Relaxed structures: amorphous Zr53Y25Al22

A learned potential made each cell by melting and quenching, and DFT then relaxed it at 0 K.

A cell of the glass, with its volume free (Al22Y24Zr52), relaxed in r2SCAN:
98
Lattice="13.2808 0 0 0 13.2808 0 0 0 13.2808" pbc="T T T"
Zr 2.384 8.695 0.139
Zr 5.465 4.266 0.161
Zr 2.993 11.874 0.378
Al 10.044 6.82 0.564
Al 5.758 13.138 0.823
Al 1.436 0.751 1.052
Zr 13.009 7.194 1.136
Al 11.426 2.391 1.245
Zr 12.148 12.909 1.227
Zr 5.11 7.104 1.254
Y 10.597 9.777 1.285
Al 0.2 10.158 1.279
Al 7.791 8.09 1.36
Zr 8.662 1.69 1.465
Zr 0.668 3.348 1.922
Zr 2.352 5.975 1.922
Al 3.457 3.374 2.048
Zr 7.61 5.258 2.061
Al 7.775 10.516 2.172
Al 5.974 2.426 2.274
Al 9.652 12.393 2.329
Y 10.93 4.926 2.739
Y 4.792 10.956 2.658
Zr 3.637 0.631 2.896
Zr 2.792 8.521 3.14
Zr 1.652 11.498 3.273
Zr 7.197 13.268 3.375
Al 0.447 0.831 3.568
Y 5.034 5.156 3.854
Y 9.501 7.953 3.881
Zr 13.068 8.432 3.894
Al 0.46 5.49 4.009
Zr 11.882 11.516 3.979
Zr 10.672 1.014 4.144
Y 6.202 8.697 4.237
Y 8.337 3.135 4.287
Al 12.581 3.191 4.671
Zr 2.26 3.115 4.755
Zr 8.717 11.162 4.886
Zr 5.15 2.076 5.287
Zr 2.715 6.442 5.502
Zr 5.559 12.235 5.613
Zr 2.651 13.25 5.632
Y 7.745 5.878 5.83
Zr 11.561 5.99 5.782
Al 8.204 0.719 6.111
Zr 0.248 10.846 6.069
Y 3.066 9.792 6.158
Zr 11.166 9.001 6.33
Zr 13.08 0.834 6.374
Al 0.465 7.8 6.565
Al 5.171 7.462 6.79
Zr 8.17 8.98 6.902
Y 10.651 2.882 6.963
Zr 0.67 4.46 7.149
Al 7.632 3.235 7.36
Al 7.684 11.903 7.536
Y 10.725 11.916 7.52
Y 4.742 4.547 7.592
Zr 2.756 2.058 7.685
Zr 9.644 5.969 8.126
Al 3.614 12.305 8.214
Y 5.795 1.051 8.276
Y 5.472 10.052 8.444
Y 2.621 7.096 8.607
Zr 0.835 12.515 8.591
Zr 12.367 6.56 8.811
Al 0.275 2.102 8.936
Y 13.071 9.569 9.149
Al 10.061 8.863 9.307
Y 8.733 0.898 9.43
Y 7.093 7.338 9.39
Al 11.772 0.487 9.777
Zr 1.862 4.084 10.01
Y 11.277 3.638 10.111
Zr 7.858 4.151 10.1
Zr 7.961 11.002 10.171
Zr 2.648 0.971 10.374
Y 2.816 10.053 10.525
Zr 4.891 3.316 10.594
Zr 10.072 6.355 10.994
Zr 10.765 11.309 11.144
Y 5.216 12.575 11.132
Y 4.318 6.647 11.36
Zr 0.849 6.839 11.377
Y 0.423 11.914 11.845
Zr 0.081 1.908 12.046
Zr 12.089 8.743 12.047
Zr 8.809 9.039 12.01
Zr 7.085 1.782 12.204
Zr 10.277 1.009 12.26
Zr 7.391 6.233 12.443
Zr 2.277 4.389 12.719
Y 5.789 9.756 12.771
Zr 12.325 4.793 12.868
Zr 3.765 1.724 13.012
Zr 9.404 3.969 12.969
Zr 8.298 12.147 13.051

A cell of the glass, with its volume free (Al22Y26Zr54), relaxed in r2SCAN:
102
Lattice="13.4894 0 0 0 13.4894 0 0 0 13.4894" pbc="T T T"
Y 13.324 2.765 0.155
Y 11.534 13.095 0.347
Y 7.996 7.788 0.38
Zr 9.922 5.062 0.748
Al 3.215 10.306 0.702
Al 12.79 6.087 0.806
Zr 11.544 8.663 0.993
Y 4.558 4.282 1.171
Zr 2.231 13.224 1.346
Zr 1.345 8.138 1.406
Zr 7.415 2.596 1.496
Y 6.135 11.669 1.536
Zr 10.275 2.076 1.634
Zr 4.323 7.728 1.602
Zr 4.768 1.166 1.68
Y 0.216 10.988 1.83
Y 9.458 10.812 2.04
Zr 7.02 5.863 2.434
Zr 12.042 4.133 2.745
Y 2.12 2.707 2.922
Zr 1.629 5.629 2.97
Zr 13.065 0.53 3.098
Zr 9.901 6.891 3.143
Zr 8.143 0.447 3.288
Zr 6.779 8.826 3.325
Al 12.745 7.009 3.363
Y 3.716 10.642 3.595
Zr 8.918 3.949 3.859
Zr 12.011 9.662 4.053
Zr 2.074 0.034 4.42
Zr 1.476 8.396 4.543
Y 5.487 3.513 4.565
Y 10.437 12.506 4.62
Y 4.313 6.715 4.71
Zr 7.414 11.313 4.73
Y 5.236 0.153 4.844
Zr 11.082 2.117 4.807
Al 9.332 9.154 4.791
Al 0.806 11.136 4.754
Zr 12.905 4.736 5.304
Zr 7.72 6.582 5.335
Al 2.354 4.335 5.496
Al 0.396 2.022 5.601
Zr 11.384 7.445 6.037
Zr 5.348 9.477 6.07
Zr 8.624 1.702 6.325
Al 10.122 4.601 6.379
Zr 12.859 12.87 6.408
Zr 3.125 1.692 6.645
Zr 0.91 6.639 6.895
Al 0.124 9.634 6.935
Zr 10.804 10.401 6.973
Y 2.777 11.694 6.977
Al 7.432 4.284 7.207
Zr 7.896 9.447 7.297
Al 5.941 2.056 7.372
Zr 3.065 8.194 7.443
Zr 11.752 2.385 7.643
Zr 6.077 6.898 7.594
Y 6.902 12.575 7.635
Al 0.953 3.726 7.709
Y 4.01 4.365 8.058
Zr 10.179 13.124 8.117
Zr 12.119 5.427 8.276
Y 9.242 6.826 8.504
Zr 0.879 0.695 8.581
Zr 12.067 8.453 9.181
Al 9.673 3.846 9.311
Zr 12.775 11.629 9.304
Zr 8.072 1.499 9.439
Y 4.163 0.92 9.548
Al 1.384 9.43 9.533
Y 4.639 10.075 9.518
Zr 9.463 10.345 9.715
Al 4.442 6.825 9.832
Al 2.227 11.994 9.932
Zr 6.659 4.67 10.045
Y 1.516 6.15 9.959
Zr 1.391 2.9 10.468
Y 7.146 8.181 10.551
Y 11.809 1.522 10.677
Zr 6.966 12.29 10.798
Al 9.714 12.941 11.084
Al 3.874 4.239 11.158
Al 8.916 5.678 11.419
Y 11.89 5.105 11.481
Zr 10.316 8.141 11.757
Zr 2.936 8.519 11.903
Zr 11.536 10.764 11.932
Zr 0.86 0.165 11.959
Y 5.891 2.12 12.099
Zr 9.095 2.734 12.124
Zr 13.403 8.147 12.107
Zr 1.086 10.831 12.191
Y 4.1 12.46 12.347
Zr 5.159 6.568 12.482
Zr 8.444 10.659 12.599
Al 5.533 9.569 12.794
Al 2.893 2.06 13.033
Al 7.233 4.722 13.099
Y 1.981 5.456 13.152
Zr 8.183 0.115 13.434

A cell of the glass, with its volume free (Al22Y24Zr52), relaxed in r2SCAN:
98
Lattice="13.2847 0 0 0 13.2847 0 0 0 13.2847" pbc="T T T"
Al 9.721 7.475 0.118
Y 10.288 4.589 0.545
Al 12.538 7.053 0.748
Zr 13.219 1.227 0.81
Al 1.523 3.741 0.845
Zr 4.514 10.69 0.996
Y 4.131 2.394 1.387
Al 5.364 5.363 1.536
Zr 2.327 6.656 1.624
Zr 9.47 12.86 1.594
Y 9.922 9.781 1.973
Y 7.684 2.997 2.111
Y 0.158 9.725 2.06
Al 7.212 11.013 2.134
Zr 8.168 6.355 2.192
Al 10.783 2.1 2.267
Y 5.972 8.266 2.701
Y 2.578 12.742 2.686
Y 6.047 0.267 2.921
Y 12.961 4.793 2.866
Zr 11.068 7.235 3.237
Zr 3.022 9.303 3.156
Al 1.298 2.223 3.281
Zr 3.06 4.429 3.434
Y 12.27 12.697 3.364
Zr 9.634 4.574 3.974
Y 9.106 13.253 4.506
Zr 0.813 7.726 4.602
Zr 5.4 10.86 4.595
Y 6.206 5.121 4.687
Al 1.142 10.858 4.742
Zr 8.178 10.049 4.771
Zr 4.219 2 5.033
Al 7.341 2.368 5.123
Zr 3.585 6.8 5.071
Y 11.65 2.406 5.186
Zr 9.002 7.175 5.375
Y 11.327 9.697 5.501
Y 1.195 0.498 5.806
Al 6.188 8.162 5.795
Zr 11.799 6.13 6.096
Y 1.39 4.162 6.186
Zr 3.244 9.315 6.271
Zr 3.576 12.275 6.314
Zr 6.326 0.049 6.44
Zr 8.763 4.322 6.695
Zr 11.5 12.912 6.823
Al 4.261 4.51 7.075
Zr 9.218 1.434 7.372
Zr 8.484 11.744 7.508
Y 0.544 10.614 7.63
Zr 1.571 7.086 7.661
Zr 8.511 8.832 7.765
Zr 5.788 10.333 7.754
Zr 3.664 1.775 7.886
Zr 6.484 2.771 8.011
Al 11.114 3.608 8.016
Zr 4.524 7.221 7.997
Zr 7.082 6.052 8.11
Al 9.996 6.275 8.418
Y 0.129 1.867 8.564
Zr 11.644 8.487 8.621
Zr 12.932 5.515 8.98
Al 5.2 12.761 9.053
Zr 2.502 4.058 9.61
Y 3.088 9.654 9.643
Y 2.253 12.854 9.609
Al 10.734 1.315 9.684
Y 10.755 11.566 9.722
Zr 7.712 0.504 10.064
Y 8.894 3.899 10.142
Zr 5.466 4.764 10.146
Al 0.556 7.994 10.286
Zr 6.166 8.077 10.32
Al 7.589 10.788 10.292
Al 3.13 6.768 10.473
Zr 9.176 8.24 10.638
Al 0.26 10.678 10.666
Zr 4.686 1.734 10.849
Al 12.894 0.317 11.229
Zr 11.387 6.43 11.156
Y 12.551 3.356 11.46
Zr 4.892 11.002 11.496
Zr 2.022 1.836 12.017
Zr 1.012 5.857 12.197
Zr 11.703 9.172 12.212
Zr 6.757 2.834 12.42
Zr 7.339 6.05 12.442
Al 9.419 11.23 12.379
Y 9.943 1.203 12.522
Zr 3.807 4.585 12.485
Zr 1.676 8.802 12.793
Zr 1.746 11.86 12.824
Zr 4.574 7.805 12.901
Zr 7.223 9.318 12.947
Zr 6.986 12.773 12.935
Al 4.16 13.245 13.1
Zr 12.042 11.87 13.265

A cell of the glass, with its volume free (Al22Y26Zr54), relaxed in r2SCAN:
102
Lattice="13.4983 0 0 0 13.4983 0 0 0 13.4983" pbc="T T T"
Al 2.919 8.02 0.306
Zr 10.181 8.048 0.283
Zr 8.141 10.612 0.255
Y 13.47 9.227 0.454
Zr 9.888 2.347 0.657
Zr 12.627 3.849 0.779
Al 12.558 12.315 0.93
Zr 7.18 7.242 0.986
Zr 6.584 1.462 1.083
Y 2.017 5.286 1.091
Zr 9.283 5.146 1.307
Zr 0.975 1.501 1.418
Zr 1.967 11.944 1.453
Zr 12.322 6.332 1.7
Al 3.948 0.446 1.768
Zr 6.104 4.387 1.862
Y 4.959 9.754 1.896
Al 10.939 10.313 1.905
Zr 9.672 12.944 1.856
Zr 6.632 12.369 2.367
Zr 4.214 6.664 2.656
Zr 3.426 3.155 2.777
Zr 8.162 9.597 2.859
Zr 2.009 9.208 2.986
Al 11.007 4.065 3.24
Zr 8.425 2.503 3.303
Y 11.839 1.043 3.377
Zr 9.92 7.179 3.524
Al 1.082 6.662 3.578
Zr 13.331 11.527 3.578
Zr 0.556 3.615 3.76
Zr 12.397 8.698 3.872
Zr 1.973 0.572 4.038
Zr 6.802 7.269 4.033
Zr 3.626 11.684 4.105
Zr 8.334 4.865 4.466
Y 5.264 1.288 4.556
Al 5.456 4.457 4.777
Y 10.106 11.067 4.798
Y 8.332 0.086 4.998
Zr 6.409 10.812 5.002
Zr 4.397 8.629 5.254
Y 12.41 5.683 5.437
Al 2.636 2.761 5.623
Y 2.785 5.73 5.827
Zr 1.354 8.9 5.827
Zr 10.632 2.931 5.952
Al 1.348 11.97 6.021
Zr 0.015 1.404 6.18
Zr 8.63 8.559 6.159
Al 12.589 10.606 6.268
Al 11.071 0.018 6.42
Zr 7.69 2.673 6.389
Al 9.594 5.847 6.702
Zr 3.833 10.887 6.964
Zr 11.613 8.079 7.209
Al 8.058 11.42 7.215
Y 6.433 6.137 7.258
Zr 2.676 0.541 7.531
Zr 0.694 3.739 7.725
Y 4.824 3.154 7.773
Y 5.816 13.335 7.76
Zr 3.21 8.065 8.125
Zr 9.016 0.483 8.391
Al 11.482 5.312 8.441
Y 6.181 9.264 8.42
Y 13.172 12.685 8.482
Zr 0.701 9.668 8.664
Y 10.496 10.657 8.657
Zr 11.561 2.156 8.765
Zr 0.605 6.653 8.809
Zr 9.067 7.57 8.955
Y 8.617 4.098 9.103
Y 3.383 11.553 9.908
Zr 1.012 1.6 10.009
Al 5.018 6.814 10.03
Al 3.873 1.237 10.173
Y 2.793 4.632 10.195
Y 7.744 11.704 10.326
Zr 13.116 4.094 10.484
Al 5.786 4.364 10.539
Al 10.757 13.136 10.473
Y 6.763 1.533 10.706
Y 11.888 8.196 10.665
Zr 2.355 8.193 10.975
Al 9.805 2.134 11.1
Al 8.909 9.097 11.368
Zr 7.622 6.532 11.482
Y 0.231 11.62 11.566
Y 10.55 5.1 11.865
Y 5.573 9.055 11.973
Zr 0.324 6.09 12.241
Y 12.346 1.15 12.466
Al 1.406 3.132 12.511
Zr 10.754 11.033 12.499
Zr 2.496 0.305 12.566
Zr 7.512 3.774 12.73
Al 2.879 10.486 12.735
Zr 8.781 13.42 12.725
Y 5.259 12.561 12.769
Zr 4.802 5.983 12.867
Zr 4.408 2.819 12.972

A cell of the glass, with its volume free (Al22Y24Zr52), relaxed in r2SCAN:
98
Lattice="13.294 0 0 0 13.294 0 0 0 13.294" pbc="T T T"
Al 10.057 4.795 0.213
Zr 7.233 5.016 0.171
Y 0.474 0.065 0.72
Al 3.468 13.286 0.751
Zr 8.279 2.461 0.886
Zr 8.124 9.946 1.001
Zr 7.943 12.871 1.16
Y 2.437 3.636 1.28
Zr 6.113 7.54 1.339
Zr 10.999 1.672 1.538
Zr 0.326 9.135 1.476
Al 3.534 8.973 1.703
Zr 5.324 11.233 1.731
Al 0.724 6.169 1.84
Al 10.71 8.618 1.802
Y 10.88 11.635 2.175
Zr 5.663 3.997 2.397
Zr 11.689 4.539 2.548
Zr 3.57 6.21 2.593
Y 8.925 6.546 2.576
Al 0.246 2.401 2.769
Zr 2.135 11.331 2.78
Y 6.003 1.223 3.308
Zr 2.635 0.89 3.357
Al 9.086 0.642 3.644
Zr 8.652 3.516 3.574
Zr 7.686 11.195 3.722
Al 6.349 6.213 3.854
Zr 12.288 7.314 3.863
Zr 5.475 8.972 3.961
Zr 13.063 13.136 4.007
Al 12.898 10.271 4.139
Al 3.591 3.605 4.379
Zr 0.952 4.921 4.439
Y 1.914 8.418 4.381
Zr 11.447 2.202 4.63
Zr 4.726 11.996 4.812
Y 10.038 9.124 4.871
Zr 6.602 3.912 5.589
Y 10.386 5.182 5.644
Zr 1.331 2.145 5.786
Y 4.14 6.367 5.813
Y 10.25 12.204 5.871
Y 1.766 12.096 6.068
Zr 9.24 2.049 6.255
Zr 6.969 0.055 6.386
Y 7.637 7.295 6.411
Zr 6.766 10.358 6.422
Al 3.891 9.819 6.451
Zr 4.413 1.891 6.653
Zr 0.098 6.572 6.747
Y 12.817 9.817 7.314
Y 12.346 0.549 7.524
Zr 2.33 4.394 7.553
Al 2.29 8.076 7.564
Zr 10.671 7.37 7.88
Al 7.187 2.43 8.044
Y 12.409 3.805 8.014
Zr 9.346 10.118 8.05
Zr 4.323 12.412 7.996
Zr 5.405 4.651 8.285
Zr 8.446 4.994 8.347
Zr 5.281 8.064 8.338
Zr 2.348 1.543 8.862
Zr 8.446 12.896 9.038
Al 1.057 12.163 9.183
Zr 9.891 2.207 9.307
Zr 6.378 10.637 9.346
Al 8.228 8.025 9.607
Zr 3.231 6.439 9.748
Zr 5.536 1.063 9.793
Zr 11.215 11.551 9.793
Y 0.144 7.398 9.856
Y 3.035 9.865 9.877
Al 10.72 8.682 10.516
Y 10.629 5.32 10.61
Zr 3.962 3.663 10.734
Y 12.829 1.264 10.763
Zr 7.605 3.486 10.782
Zr 1.109 4.4 10.769
Y 6.204 6.218 10.812
Zr 3.135 12.864 11.086
Zr 8.596 10.682 11.264
Al 7.984 0.809 11.65
Y 0.246 10.584 11.732
Al 2.099 1.989 12.093
Al 10.198 2.535 12.055
Y 5.511 9.066 12.08
Zr 5.901 12.133 12.052
Zr 10.496 12.906 12.44
Y 2.213 7.24 12.733
Zr 8.848 7.551 12.682
Al 10.861 9.884 12.875
Y 5.4 2.02 12.993
Zr 12.716 3.705 13.083
Al 4.445 5.327 13.204
Zr 12.036 6.93 13.169
Al 2.909 10.748 13.151

A cell of the glass, with its volume free (Al22Y26Zr54), relaxed in r2SCAN:
102
Lattice="13.5001 0 0 0 13.5001 0 0 0 13.5001" pbc="T T T"
Y 3.492 11.01 0.111
Y 9.956 4.597 0.187
Al 1.123 8.945 0.609
Zr 12.628 6.721 0.662
Zr 9.023 1.109 0.816
Y 5.527 1.1 1.03
Al 2.612 2.141 1.021
Al 7.496 12.039 1.104
Y 4.306 4.688 1.275
Y 9.372 8.247 1.252
Zr 6.129 9.475 1.307
Zr 0.159 12.021 1.438
Zr 3.725 7.805 1.553
Al 1.296 4.276 1.722
Zr 10.466 11.642 1.731
Zr 7.219 3.774 1.845
Al 2.775 13.232 2.044
Zr 11.618 0.868 2.107
Zr 6.704 6.814 2.731
Zr 12.638 9.466 2.806
Y 12.131 4.138 2.908
Zr 0.998 6.942 2.858
Al 9.226 5.426 3.029
Zr 2.304 10.239 3.036
Zr 0.71 1.7 3.117
Al 11.316 6.964 3.189
Al 9.494 2.713 3.403
Y 5.28 12.216 3.409
Zr 7.65 10.168 3.557
Zr 8.952 13.194 3.673
Y 4.013 2.462 3.813
Al 6.909 1.652 3.868
Al 4.935 8.981 3.916
Al 4.248 5.978 4.129
Zr 12.27 12.358 4.234
Zr 1.436 4.879 4.613
Zr 8.91 7.628 4.784
Zr 10.314 10.373 4.831
Zr 7.016 4.688 4.888
Y 1.962 12.897 4.936
Zr 11.848 1.782 5.231
Zr 2.519 8.001 5.324
Al 0.516 10.118 5.436
Zr 10.431 4.631 5.61
Y 12.311 7.504 5.846
Al 1.901 2.345 5.875
Zr 8.739 2.133 6.131
Zr 6.947 13.071 6.106
Zr 5.925 7.451 6.213
Al 9.921 12.966 6.329
Y 4.327 10.577 6.429
Zr 5.766 2.201 6.603
Y 7.835 10.138 6.83
Y 3.783 4.741 6.92
Al 1.072 6.345 7.12
Zr 12.107 11.429 7.19
Zr 13.19 3.804 7.272
Zr 3.639 0.435 7.531
Zr 0.289 0.621 7.455
Y 8.918 6.586 7.603
Al 10.565 9.112 7.68
Zr 1.511 11.585 7.892
Zr 7.193 4.132 7.963
Al 3.528 7.899 8.104
Zr 11.111 1.272 8.234
Zr 0.712 8.885 8.406
Al 2.042 2.689 8.612
Zr 10.501 3.927 8.737
Al 5.795 9.251 8.868
Zr 5.886 12.218 8.871
Y 7.72 1.329 9.062
Zr 11.985 6.637 9.114
Y 9.449 11.908 9.378
Zr 4.793 2.838 9.539
Y 5.942 6.321 9.508
Zr 3.455 10.75 9.701
Al 12.629 12.737 9.7
Y 1.917 5.587 9.778
Zr 1.984 0.131 10.002
Zr 11.708 9.745 10.122
Zr 13.071 2.156 10.329
Y 8.582 8.498 10.355
Zr 9.153 5.266 10.571
Zr 10.223 2.188 11.426
Zr 0.282 7.841 11.353
Y 3.761 8.207 11.448
Y 0.823 10.963 11.425
Y 4.593 0.165 11.489
Zr 12.631 4.943 11.638
Y 6.377 10.574 11.649
Al 4.35 5.155 11.672
Y 2.401 2.983 11.774
Al 10.909 7.3 11.935
Y 6.935 3.22 12.028
Zr 7.892 13.435 11.984
Zr 11.482 13.052 12.448
Zr 9.279 10.812 12.609
Zr 1.294 0.232 12.874
Y 6.691 6.766 12.946
Zr 1.909 6.026 13.099
Zr 11.897 9.818 13.2
Zr 12.987 2.552 13.482
